Relaxed structures: NiFe2Se4

Films of NiFe2Se4 were cut with (001) or (110) faces. Each has the bulk's composition, and bare surfaces. The in-plane lattice was held at the bulk's, and all atoms relaxed.

NiFe2Se4 (C2/m), spin-polarized, relaxed in r2SCAN (doubtful):
{"group": "C2/m", "cell": {"a": 12.605, "b": 3.567, "c": 6.221, "beta": 117.14}, "sites": [["Fe", "4i", 0.2405, 0.5, 0.7027], ["Ni", "2a", 0, 0, 0], ["Se", "4i", 0.1093, 0, 0.4471], ["Se", "4i", 0.1353, 0.5, 0.9797]]}

The (001) surface of NiFe2Se4 (C2/m), 10.4 Å film, spin-polarized, relaxed in r2SCAN (doubtful):
14
Lattice="3.5664 0 0 -1.7832 6.3049 0 0 0 22.9225" pbc="T T F"
Se 1.783 2.915 6.128
Fe 1.783 1.137 7.508
Se 0 5.19 8.304
Ni 1.783 3.57 8.501
Se 0 1.845 9.026
Fe 1.783 5.913 10.277
Se 1.783 3.658 11.151
Se 1.783 0.484 11.771
Fe 0 4.534 12.645
Se 0 2.297 13.896
Ni 1.783 0.572 14.422
Se 1.783 5.258 14.618
Fe 1.783 3.005 15.415
Se 1.783 1.227 16.794

The (110) surface of NiFe2Se4 (C2/m), 9.9 Å film, spin-polarized, relaxed in r2SCAN (doubtful):
21
Lattice="6.2213 0.0392 0 -2.9155 5.8678 0 0 0 21.9706" pbc="T T F"
Se -1.857 5.236 6.358
Se 1.859 2.752 6.732
Fe 0.161 4.269 7.277
Ni 0.27 1.25 7.651
Se 4.144 0.424 7.78
Fe 2.884 4.444 8.195
Se -1.022 3.066 8.928
Se 0.934 0.328 9.732
Fe 0.256 5.106 9.826
Se 2.111 3.604 10.473
Ni 0.014 2.251 10.985
Se 4.139 0.937 11.497
Fe 3.079 5.303 12.145
Se -0.905 4.174 12.238
Se 1.051 1.435 13.042
Fe 3.366 0.096 13.775
Se 2.106 4.117 14.191
Ni -0.242 3.251 14.319
Fe 6.089 0.272 14.694
Se 4.391 1.788 15.238
Se -1.029 5.134 15.613

The (110) surface of NiFe2Se4 (C2/m), 9.9 Å film, spin-polarized, relaxed in PBEsol:
21
Lattice="5.8448 0 0 -2.7744 5.6205 0 0 0 21.9706" pbc="T T F"
Se -1.97 5.036 6.526
Se 1.744 2.644 6.904
Fe -0.008 4.038 7.326
Ni 0.117 1.271 7.817
Se 3.659 0.36 8.024
Fe 2.494 4.369 8.387
Se -1.07 2.994 9.017
Se 0.808 0.193 9.822
Fe 0.204 4.829 9.91
Se 1.981 3.469 10.525
Ni 0 2.149 10.985
Se 3.863 0.829 11.446
Se -0.808 4.105 12.148
Fe 2.866 5.09 12.06
Se 1.07 1.304 12.953
Fe 0.576 5.55 13.584
Se 2.186 3.938 13.947
Ni -0.117 3.027 14.154
Fe 0.008 0.26 14.645
Se 4.101 1.654 15.066
Se -0.805 4.883 15.444
